Relaxed point defects in SrCN2 (Pnma)

Each is one defect in a periodic cell, named by the atoms that it adds and removes. Nearby atoms may have rearranged, and its site needn't be the most stable one. Unless it was free, the lattice is the bulk crystal's, which may come from another functional.

O in place of one N atom (C32N63OSr32, charge +1), loosely relaxed in r2SCAN+rVV10:
128
Lattice="0 7.8811 10.7451 0 7.8811 -10.7451 -12.4051 7.8811 0" pbc="T T T"
C -7.719 12.8 -10.17
N -0.932 8.866 -9.719
N -7.115 12.773 -9.097
C -1.526 8.866 -8.64
N -10.264 14.785 -8.529
N -2.164 8.865 -7.581
Sr -7.828 14.707 -7.595
Sr -7.832 10.834 -7.466
C -10.886 14.801 -7.46
N -5.274 10.836 -7.042
N -11.465 14.815 -6.373
Sr -1.65 6.887 -5.973
C -4.691 10.837 -5.956
Sr -1.646 10.847 -5.972
N -8.344 12.863 -5.862
O -8.353 16.748 -5.864
N -4.064 6.894 -4.891
N -4.064 10.838 -4.891
C -7.72 8.867 -4.79
Sr -10.774 12.807 -4.792
C -7.72 12.851 -4.793
C -7.704 16.748 -4.825
Sr -10.915 16.751 -4.732
N -0.931 4.939 -4.352
N -0.93 12.795 -4.351
N -0.997 8.866 -4.346
N -7.112 16.748 -3.795
N -7.129 8.866 -3.709
N -7.141 12.838 -3.706
C -1.521 4.93 -3.269
Sr -4.596 8.864 -3.258
C -1.564 8.866 -3.25
Sr -4.58 12.807 -3.268
C -1.52 12.803 -3.269
N -10.261 10.842 -3.174
N -10.212 14.81 -3.18
N -10.212 18.686 -3.179
N -2.153 4.922 -2.207
N -2.175 8.866 -2.18
N -2.152 12.81 -2.206
Sr -7.829 6.905 -2.117
C -10.891 10.842 -2.11
Sr -7.834 10.831 -2.117
C -10.859 14.797 -2.122
C -10.859 18.699 -2.121
Sr -7.833 14.729 -2.038
Sr -7.836 18.768 -2.038
N -5.278 6.885 -1.666
N -5.278 10.849 -1.664
N -5.276 14.806 -1.685
N -11.478 10.842 -1.027
N -11.463 14.783 -1.05
N -11.462 18.712 -1.048
Sr -1.615 2.959 -0.563
C -4.691 6.888 -0.583
Sr -1.626 6.893 -0.569
C -4.69 10.844 -0.581
Sr -1.624 10.841 -0.568
C -4.69 14.791 -0.598
Sr -1.62 14.775 -0.565
N -8.341 8.868 -0.473
N -8.364 12.788 -0.478
N -8.336 16.749 -0.497
N -8.364 20.71 -0.478
N -4.063 2.955 0.465
N -4.061 6.892 0.482
N -4.059 10.84 0.483
N -4.063 14.775 0.465
Sr -10.791 8.871 0.564
C -7.729 8.867 0.598
Sr -10.796 12.8 0.576
C -7.719 12.815 0.575
C -7.718 16.748 0.576
Sr -10.775 16.751 0.588
Sr -10.795 20.688 0.577
N -0.935 4.936 1.023
N -0.928 8.867 1.021
N -0.934 12.8 1.023
N -7.115 12.842 1.648
N -7.156 8.866 1.693
N -7.146 16.747 1.666
Sr -4.563 4.921 2.11
C -1.522 4.936 2.106
Sr -4.577 8.863 2.099
C -1.521 8.867 2.101
Sr -4.563 12.815 2.109
C -1.521 12.798 2.106
Sr -4.585 16.745 2.103
N -10.265 10.83 2.216
N -10.248 14.769 2.201
N -10.248 18.728 2.201
Sr -7.833 10.908 3.149
N -2.154 4.935 3.168
N -2.157 8.866 3.162
N -2.154 12.797 3.168
C -10.886 10.813 3.285
C -10.88 14.767 3.263
Sr -7.829 14.782 3.279
C -10.881 18.728 3.263
N -5.324 6.914 3.723
N -5.324 10.819 3.722
N -5.275 14.777 3.703
N -11.467 14.765 4.347
N -11.468 18.729 4.346
N -11.465 10.797 4.373
C -4.712 6.913 4.794
Sr -1.622 6.897 4.789
C -4.713 10.82 4.793
Sr -1.618 10.834 4.789
C -4.691 14.777 4.789
N -8.343 12.751 4.883
N -8.353 16.749 4.894
N -4.066 6.913 5.847
N -4.066 10.82 5.847
Sr -10.778 16.753 5.943
Sr -10.776 12.797 5.952
C -7.72 12.764 5.952
N -0.927 8.867 6.388
N -7.142 12.778 7.039
Sr -4.466 8.863 7.509
C -1.49 8.867 7.482
Sr -4.581 12.813 7.477
N -10.261 14.773 7.571
N -2.106 8.867 8.554
C -10.891 14.772 8.635
N -5.276 10.809 9.06
N -11.478 14.771 9.718
C -4.69 10.823 10.147

O in place of one N atom (C32N63OSr32, charge -1), loosely relaxed in r2SCAN+rVV10:
128
Lattice="0 7.8811 10.7451 0 7.8811 -10.7451 -12.4051 7.8811 0" pbc="T T T"
C -7.728 12.806 -10.162
N -0.924 8.874 -9.673
N -7.122 12.772 -9.095
C -1.534 8.871 -8.603
N -10.329 14.614 -8.571
N -2.185 8.868 -7.552
Sr -7.851 10.836 -7.49
C -10.955 14.642 -7.508
Sr -7.905 14.849 -7.438
N -5.284 10.836 -7.035
O -8.906 16.654 -6.487
N -11.554 14.666 -6.432
C -4.69 10.844 -5.956
Sr -1.636 6.897 -5.933
Sr -1.604 10.829 -5.937
N -8.356 12.763 -5.833
Sr -10.604 16.742 -4.97
N -4.079 6.89 -4.891
N -4.057 10.852 -4.894
C -7.722 8.873 -4.791
Sr -10.787 12.797 -4.804
C -7.723 12.787 -4.775
N -0.9 8.863 -4.37
N -0.941 4.897 -4.334
N -0.946 12.832 -4.332
N -7.145 8.889 -3.702
N -7.129 12.811 -3.693
N -7.142 16.712 -3.74
C -1.531 4.892 -3.254
Sr -4.583 8.863 -3.269
C -1.503 8.86 -3.299
Sr -4.583 12.821 -3.268
C -1.535 12.841 -3.25
N -10.226 14.769 -3.19
N -10.225 18.715 -3.19
N -10.271 10.832 -3.144
N -2.162 4.891 -2.19
N -2.151 8.858 -2.24
N -2.166 12.846 -2.187
Sr -7.836 6.945 -2.07
C -10.886 10.814 -2.07
Sr -7.84 10.847 -2.077
C -10.876 14.78 -2.141
Sr -7.837 14.756 -2.093
C -10.883 18.698 -2.147
Sr -7.854 18.789 -2.078
N -5.272 6.912 -1.653
N -5.273 10.844 -1.673
N -5.275 14.802 -1.676
N -11.48 14.785 -1.064
N -11.495 18.688 -1.075
N -11.456 10.8 -0.979
C -4.674 6.898 -0.575
Sr -1.635 6.902 -0.612
C -4.679 10.837 -0.593
Sr -1.634 10.823 -0.617
C -4.686 14.796 -0.592
Sr -1.598 2.95 -0.534
N -8.375 8.898 -0.456
N -8.338 12.823 -0.46
Sr -1.607 14.791 -0.533
N -8.345 16.769 -0.504
N -8.376 20.719 -0.473
N -4.054 2.955 0.481
N -4.033 6.882 0.481
N -4.041 10.832 0.464
N -4.058 14.79 0.471
Sr -10.787 16.755 0.539
Sr -10.804 20.647 0.528
C -7.681 8.887 0.574
Sr -10.766 12.824 0.561
C -7.716 12.794 0.614
C -7.722 16.753 0.565
Sr -10.722 8.884 0.761
N -0.933 4.958 1.025
N -0.931 8.864 0.99
N -0.952 12.772 1.004
N -7.034 8.87 1.616
N -7.139 12.769 1.697
N -7.143 16.736 1.651
Sr -4.587 4.94 2.116
C -1.525 4.942 2.105
Sr -4.544 8.861 2.103
C -1.495 8.857 2.085
Sr -4.593 12.8 2.095
C -1.532 12.794 2.091
Sr -4.587 16.739 2.115
N -10.265 10.981 2.207
N -10.275 14.815 2.196
N -10.268 18.691 2.181
N -2.159 4.927 3.167
N -2.104 8.852 3.159
N -2.156 12.815 3.158
C -10.906 10.955 3.26
Sr -7.845 14.738 3.259
C -10.896 14.804 3.264
C -10.885 18.696 3.251
Sr -7.838 10.676 3.496
N -5.258 6.906 3.721
N -5.144 10.836 3.697
N -5.283 14.775 3.701
N -11.517 10.931 4.331
N -11.458 18.7 4.343
N -11.473 14.794 4.353
C -4.673 6.914 4.802
Sr -1.628 6.897 4.786
C -4.601 10.837 4.798
Sr -1.612 10.842 4.765
C -4.702 14.773 4.787
N -8.344 16.74 4.886
N -8.361 12.867 4.953
N -4.044 6.919 5.87
N -4.007 10.838 5.886
Sr -10.781 12.802 5.956
C -7.731 12.873 6.013
Sr -10.761 16.755 5.959
C -7.145 9.581 6.087
N -0.925 8.871 6.396
N -7.14 12.875 7.095
Sr -4.484 8.878 7.507
C -1.487 8.872 7.491
Sr -4.594 12.818 7.484
N -10.27 14.797 7.603
N -2.101 8.872 8.565
C -10.891 14.815 8.673
N -5.289 10.827 9.088
N -11.467 14.829 9.762
C -4.691 10.832 10.167

O in place of one N atom (C32N63OSr32, atomic moments summing to 0.6 μB), relaxed in r2SCAN+rVV10:
128
Lattice="0 7.8811 10.7451 0 7.8811 -10.7451 -12.4051 7.8811 0" pbc="T T T"
C -7.726 12.804 -10.156
N -0.933 8.869 -9.729
N -7.142 12.815 -9.071
C -1.517 8.866 -8.644
N -10.247 14.775 -8.525
N -2.143 8.864 -7.578
Sr -7.829 10.823 -7.48
C -10.871 14.78 -7.458
Sr -7.823 14.763 -7.46
N -5.27 10.834 -7.04
N -11.45 14.784 -6.37
C -4.673 10.834 -5.962
Sr -1.615 6.903 -5.943
Sr -1.598 10.823 -5.945
O -8.419 16.693 -5.884
N -8.353 12.794 -5.847
N -4.045 6.902 -4.904
N -4.038 10.835 -4.902
C -7.725 8.868 -4.782
Sr -10.782 12.783 -4.785
C -7.724 12.789 -4.782
Sr -10.741 16.725 -4.734
N -0.93 4.919 -4.355
N -0.928 12.805 -4.35
N -0.9 8.859 -4.335
N -7.278 16.705 -3.791
N -7.138 8.868 -3.699
N -7.137 12.785 -3.699
C -1.518 4.926 -3.272
Sr -4.574 8.866 -3.269
C -1.503 8.859 -3.26
Sr -4.578 12.81 -3.272
C -1.52 12.803 -3.27
N -10.256 10.825 -3.153
N -10.267 18.732 -3.151
N -10.287 14.73 -3.139
N -2.148 4.932 -2.209
N -2.147 8.859 -2.204
N -2.154 12.802 -2.208
Sr -7.827 6.911 -2.083
C -10.886 10.828 -2.089
Sr -7.829 10.825 -2.085
C -10.905 14.743 -2.07
Sr -7.857 14.762 -2.116
C -10.893 18.726 -2.086
Sr -7.834 18.72 -2.138
N -5.268 6.905 -1.666
N -5.272 10.835 -1.674
N -5.296 14.795 -1.695
N -11.472 10.831 -1.005
N -11.479 14.759 -0.98
N -11.478 18.717 -1.002
Sr -1.632 2.952 -0.594
C -4.681 6.899 -0.583
Sr -1.626 6.893 -0.574
C -4.68 10.834 -0.593
Sr -1.628 10.833 -0.583
C -4.702 14.796 -0.616
Sr -1.63 14.786 -0.597
N -8.353 12.803 -0.459
N -8.353 16.753 -0.496
N -8.353 20.676 -0.476
N -8.34 8.868 -0.442
N -4.067 14.793 0.445
N -4.064 2.962 0.461
N -4.052 6.893 0.481
N -4.047 10.834 0.469
Sr -10.777 8.87 0.603
C -7.719 8.87 0.627
Sr -10.777 12.787 0.613
C -7.724 12.793 0.605
Sr -10.774 16.75 0.587
C -7.723 16.751 0.568
Sr -10.778 20.688 0.586
N -0.933 4.908 1.027
N -0.923 8.868 1.023
N -0.933 12.819 1.011
N -7.139 8.87 1.715
N -7.137 12.784 1.688
N -7.138 16.749 1.653
Sr -4.574 4.922 2.103
C -1.518 4.91 2.111
Sr -4.565 8.868 2.094
C -1.513 8.863 2.105
Sr -4.562 12.823 2.076
C -1.513 12.821 2.098
Sr -4.572 16.752 2.093
N -10.214 10.824 2.24
N -10.252 14.781 2.217
N -10.252 18.718 2.209
N -2.146 4.912 3.176
N -2.146 8.858 3.166
N -2.137 12.821 3.165
C -10.845 10.815 3.302
C -10.887 14.778 3.277
Sr -7.822 14.78 3.265
C -10.886 18.713 3.271
Sr -7.779 10.835 3.351
N -5.277 6.9 3.699
N -5.206 10.862 3.67
N -5.264 14.783 3.695
N -11.433 10.806 4.386
N -11.481 14.775 4.357
N -11.478 18.709 4.351
C -4.689 6.895 4.782
Sr -1.633 6.892 4.8
Sr -1.627 10.836 4.786
C -4.652 10.859 4.77
C -4.675 14.783 4.778
N -8.355 12.839 4.908
N -8.353 16.748 4.899
N -4.061 6.892 5.846
C -7.568 9.205 5.801
N -4.051 10.853 5.849
Sr -10.777 12.811 5.962
C -7.722 12.84 5.97
Sr -10.784 16.746 5.958
N -0.938 8.87 6.392
N -7.132 12.841 7.05
Sr -4.638 8.877 7.435
C -1.55 8.871 7.462
Sr -4.572 12.816 7.475
N -10.254 14.784 7.591
N -2.201 8.87 8.514
C -10.884 14.785 8.654
N -5.285 10.835 9.061
N -11.472 14.787 9.737
C -4.696 10.838 10.143

O in place of one N atom (C16N31OSr16, charge +1), loosely relaxed in HSE06:
64
Lattice="0 7.8811 -5.3725 0 -7.8811 -5.3725 -12.4051 0 0" pbc="T T T"
N -0.927 0.988 -9.735
N -7.163 0.985 -9.044
Sr -4.562 -2.976 -8.654
C -1.517 -2.98 -8.661
Sr -4.574 0.987 -8.653
C -1.521 0.986 -8.663
N -10.259 -0.987 -8.51
N -10.259 2.961 -8.511
N -2.142 -2.976 -7.603
Sr -7.817 -1.058 -7.594
N -2.158 0.984 -7.611
Sr -7.814 3.033 -7.592
Sr -7.83 -4.872 -7.372
C -10.875 -0.966 -7.444
C -10.875 2.937 -7.445
N -5.278 -4.95 -7.063
N -5.314 -0.98 -7.055
N -5.315 2.951 -7.055
N -11.43 -4.914 -6.385
N -11.45 -0.945 -6.362
N -11.45 2.912 -6.363
C -4.695 -4.937 -5.982
C -4.721 -0.978 -5.98
Sr -1.643 -0.987 -5.991
C -4.722 2.943 -5.98
Sr -1.644 2.957 -5.992
C -4.695 6.902 -5.982
Sr -1.608 -4.92 -5.946
Sr -1.607 6.891 -5.946
N -8.334 -6.89 -5.829
N -8.345 -2.876 -5.836
O -8.321 0.993 -5.84
N -8.345 4.857 -5.836
N -4.075 -4.923 -4.922
N -4.09 -0.973 -4.926
N -4.09 2.934 -4.926
N -4.075 6.883 -4.922
Sr -10.802 -6.9 -4.771
C -7.727 -6.893 -4.761
Sr -10.793 -2.928 -4.769
C -7.719 -2.88 -4.778
C -7.7 0.989 -4.791
Sr -10.793 4.907 -4.769
C -7.719 4.856 -4.778
Sr -10.924 0.979 -4.712
N -0.935 -2.924 -4.368
N -1.003 0.988 -4.372
N -0.936 4.898 -4.368
N -7.136 0.986 -3.754
N -7.135 -2.889 -3.701
N -7.136 4.862 -3.701
Sr -4.563 -2.947 -3.282
C -1.517 -2.93 -3.288
Sr -4.482 0.988 -3.251
C -1.531 0.986 -3.266
N -10.209 -0.954 -3.144
N -10.209 2.927 -3.144
N -2.143 -2.937 -2.23
N -2.114 0.984 -2.186
C -10.843 -0.977 -2.087
C -10.843 2.947 -2.086
Sr -7.833 -1.031 -2.001
N -5.278 -0.96 -1.691
N -11.43 -1.001 -1.013

O in place of one N atom (C16N31OSr16, atomic moments summing to 0.5 μB), relaxed in HSE06:
64
Lattice="0 7.8811 -5.3725 0 -7.8811 -5.3725 -12.4051 0 0" pbc="T T T"
N -0.953 0.987 -9.762
N -7.167 0.983 -9.037
Sr -4.596 -2.952 -8.687
C -1.533 -2.952 -8.68
Sr -4.582 0.987 -8.689
C -1.528 0.979 -8.679
N -10.261 -0.991 -8.498
N -10.231 2.936 -8.489
N -2.153 -2.949 -7.618
N -2.144 0.972 -7.615
C -10.874 -0.994 -7.433
Sr -7.827 -1.006 -7.448
C -10.852 2.931 -7.429
Sr -7.78 2.953 -7.391
N -5.281 -4.924 -7.102
N -5.272 -0.973 -7.084
N -5.205 2.972 -7.11
N -11.479 -4.944 -6.361
N -11.444 -0.996 -6.347
N -11.433 2.924 -6.348
C -4.7 -4.926 -6.022
Sr -1.638 -4.933 -5.996
C -4.684 -0.978 -6.009
Sr -1.613 -0.988 -5.977
Sr -1.613 2.944 -5.987
C -4.647 2.97 -6.018
C -4.714 6.908 -6.028
Sr -1.647 6.89 -5.987
O -8.421 0.937 -5.857
N -8.336 -6.894 -5.824
N -8.343 -2.972 -5.825
N -8.363 4.947 -5.819
N -4.078 -4.925 -4.962
N -4.059 -0.982 -4.95
N -4.095 6.896 -4.966
C -7.563 1.31 -4.931
N -4.045 2.968 -4.947
Sr -10.777 -6.905 -4.759
C -7.731 -6.895 -4.754
Sr -10.777 -2.987 -4.763
C -7.728 -2.982 -4.76
Sr -10.799 4.923 -4.761
C -7.74 4.949 -4.759
Sr -10.763 0.96 -4.724
N -0.945 -2.977 -4.391
N -0.928 0.981 -4.371
N -0.955 4.928 -4.389
N -7.281 0.952 -3.775
N -7.154 -2.989 -3.677
N -7.16 4.952 -3.679
Sr -4.583 -2.951 -3.314
C -1.521 -2.971 -3.309
Sr -4.646 1 -3.349
C -1.544 0.98 -3.31
N -10.3 -1.028 -3.122
N -10.281 2.963 -3.131
N -2.196 0.98 -2.268
N -2.139 -2.966 -2.246
C -10.915 -1.01 -2.059
Sr -7.853 -0.989 -2.114
Sr -7.834 2.946 -2.114
C -10.9 2.95 -2.069
N -5.293 -0.964 -1.736
N -11.489 -0.99 -0.976

O in place of one N atom (C16N31OSr16, charge -1), relaxed in HSE06:
64
Lattice="0 7.8811 -5.3725 0 -7.8811 -5.3725 -12.4051 0 0" pbc="T T T"
Sr -10.726 0.977 -10.076
N -0.921 0.984 -9.742
N -7.063 0.989 -9.139
Sr -4.644 -2.956 -8.655
C -1.565 -2.977 -8.669
Sr -4.584 0.977 -8.67
C -1.513 0.971 -8.669
N -10.36 -1.11 -8.574
N -10.299 3.045 -8.558
N -2.192 -2.985 -7.61
N -2.146 0.96 -7.615
C -10.983 -1.093 -7.517
C -10.934 3.019 -7.51
Sr -7.882 -4.847 -7.4
Sr -7.925 -0.886 -7.406
Sr -7.858 2.767 -7.245
N -5.292 -4.942 -7.055
N -5.259 -0.967 -7.052
N -5.157 2.936 -7.068
N -11.44 -4.966 -6.38
N -11.578 -1.086 -6.446
O -8.915 0.906 -6.448
N -11.545 3.001 -6.445
C -4.681 -4.939 -5.991
Sr -1.577 -4.947 -5.984
C -4.698 -0.974 -5.965
Sr -1.656 -1.001 -5.968
C -4.625 2.939 -5.966
Sr -1.632 2.939 -5.983
C -4.68 6.889 -5.991
Sr -1.585 6.898 -5.97
N -8.342 -6.897 -5.862
N -8.358 -2.949 -5.773
N -8.373 4.953 -5.784
Sr -10.624 0.961 -4.962
N -4.033 -4.938 -4.946
N -4.092 -0.985 -4.892
N -4.043 2.945 -4.881
N -4.046 6.877 -4.937
C -7.679 -6.893 -4.819
Sr -10.796 -2.939 -4.806
Sr -10.807 4.88 -4.827
C -7.733 -2.973 -4.711
C -7.752 4.95 -4.723
C -7.142 1.692 -4.61
N -0.975 -2.968 -4.375
N -0.947 0.97 -4.407
N -0.98 4.911 -4.373
N -7.149 0.94 -3.703
N -7.146 -2.993 -3.638
N -7.168 4.947 -3.648
Sr -4.617 -2.982 -3.283
C -1.55 -2.954 -3.293
C -1.49 0.971 -3.313
N -10.264 -0.976 -3.16
Sr -4.485 0.983 -3.242
N -10.267 2.929 -3.165
N -2.168 -2.939 -2.23
N -2.089 0.972 -2.233
C -10.883 -0.967 -2.099
Sr -7.868 -1.048 -2.068
C -10.879 2.918 -2.1
N -5.274 -0.979 -1.691
N -11.454 -0.966 -1.013

O in place of one N atom (C16N31OSr16, charge -2, atomic moments summing to 0.4 μB), relaxed in HSE06:
64
Lattice="0 7.8811 -5.3725 0 -7.8811 -5.3725 -12.4051 0 0" pbc="T T T"
Sr -10.716 0.977 -10.024
N -0.941 0.978 -9.754
N -7.042 1.006 -9.105
Sr -4.63 -2.957 -8.679
C -1.554 -2.955 -8.688
Sr -4.573 0.983 -8.676
C -1.514 0.966 -8.672
N -10.358 -1.14 -8.561
N -10.305 3.061 -8.544
N -2.166 -2.972 -7.621
N -2.129 0.957 -7.608
C -10.967 -1.107 -7.498
C -10.923 3.021 -7.49
Sr -7.891 -0.906 -7.383
N -5.306 -4.942 -7.089
N -5.222 -0.988 -7.085
Sr -7.8 2.749 -7.095
N -5.096 2.963 -7.087
O -8.998 0.872 -6.555
N -11.557 -1.088 -6.423
N -11.523 2.991 -6.417
N -11.487 -4.993 -6.334
Sr -1.622 -4.956 -6.013
C -4.702 -4.944 -6.024
C -4.661 -1.006 -5.999
Sr -1.619 -1.001 -5.963
Sr -1.602 2.939 -5.976
C -4.573 2.967 -5.983
C -4.658 6.885 -5.991
Sr -1.611 6.906 -6.011
N -8.362 -6.862 -5.802
N -8.35 -2.991 -5.793
N -8.39 5.012 -5.788
N -4.057 -4.941 -4.974
N -4.053 -1.031 -4.928
Sr -10.54 0.965 -4.921
N -3.985 2.987 -4.901
N -4.027 6.89 -4.934
C -7.68 -6.864 -4.774
Sr -10.773 -2.955 -4.812
Sr -10.807 4.894 -4.84
C -7.734 -3.006 -4.725
C -7.75 5.011 -4.739
C -7.171 1.676 -4.574
N -0.971 -2.994 -4.397
N -0.944 0.967 -4.4
N -0.982 4.942 -4.398
N -7.143 5.021 -3.676
N -7.156 -3.01 -3.646
N -7.266 0.911 -3.613
Sr -4.679 0.965 -3.389
Sr -4.633 -2.984 -3.303
C -1.542 -2.976 -3.313
C -1.543 0.971 -3.333
N -10.299 -1.013 -3.154
N -10.38 2.97 -3.149
N -2.181 0.974 -2.276
N -2.151 -2.956 -2.246
Sr -7.925 2.979 -2.179
C -10.906 -0.973 -2.09
Sr -7.853 -0.99 -2.104
C -10.955 2.926 -2.068
N -5.248 -1.006 -1.691
N -11.474 -0.939 -1

O in place of one N atom (C16N31OSr16, charge -3, atomic moments summing to 0.8 μB), relaxed in HSE06:
64
Lattice="0 7.8811 -5.3725 0 -7.8811 -5.3725 -12.4051 0 0" pbc="T T T"
Sr -10.514 0.981 -9.634
N -0.836 0.987 -9.601
N -6.931 0.981 -9.227
C -1.54 -2.97 -8.616
Sr -4.649 -2.932 -8.605
Sr -4.546 0.985 -8.638
C -1.475 0.985 -8.557
N -10.349 -1.414 -8.508
N -2.157 -2.989 -7.55
C -11.001 -1.234 -7.494
N -2.153 0.983 -7.531
C -11.003 3.205 -7.495
Sr -7.928 -0.834 -7.387
O -9.365 0.986 -7.355
Sr -7.927 2.807 -7.384
N -5.251 -4.853 -6.978
N -5.231 -0.936 -7.002
N -5.231 2.906 -7.002
N -11.624 -1.054 -6.451
N -11.626 3.025 -6.453
N -11.399 -4.982 -6.271
N -8.304 -6.894 -5.889
Sr -1.497 -4.953 -5.894
C -4.628 -4.891 -5.928
N -8.305 -3.047 -5.919
C -4.674 -0.978 -5.912
Sr -1.648 -0.987 -5.902
C -4.674 2.945 -5.911
Sr -1.65 2.956 -5.905
N -8.307 5.021 -5.916
C -4.63 6.856 -5.929
Sr -1.492 6.925 -5.894
Sr -10.426 0.984 -5.116
C -7.588 -6.897 -4.889
N -3.965 -4.931 -4.886
C -7.697 -3.054 -4.852
Sr -10.748 -2.869 -4.895
Sr -10.748 4.845 -4.896
N -3.967 6.892 -4.887
N -4.061 -1.03 -4.846
N -4.061 2.994 -4.845
C -7.699 5.023 -4.85
C -7.892 0.989 -4.477
N -1 0.988 -4.369
N -0.964 -2.952 -4.324
N -0.966 4.927 -4.324
N -6.783 0.984 -3.85
N -7.132 -3.054 -3.76
N -7.132 5.018 -3.759
C -1.488 0.985 -3.251
Sr -4.648 -2.992 -3.232
C -1.54 -2.94 -3.244
N -10.458 -0.968 -3.164
Sr -4.54 0.987 -3.169
N -10.459 2.941 -3.167
N -10.35 -4.496 -3.136
Sr -7.899 -0.88 -2.379
Sr -7.899 2.848 -2.38
N -2.157 -2.924 -2.179
N -2.033 0.983 -2.142
C -10.945 -0.942 -2.041
C -10.945 2.915 -2.044
N -5.252 -1.059 -1.607
N -11.401 -0.925 -0.896
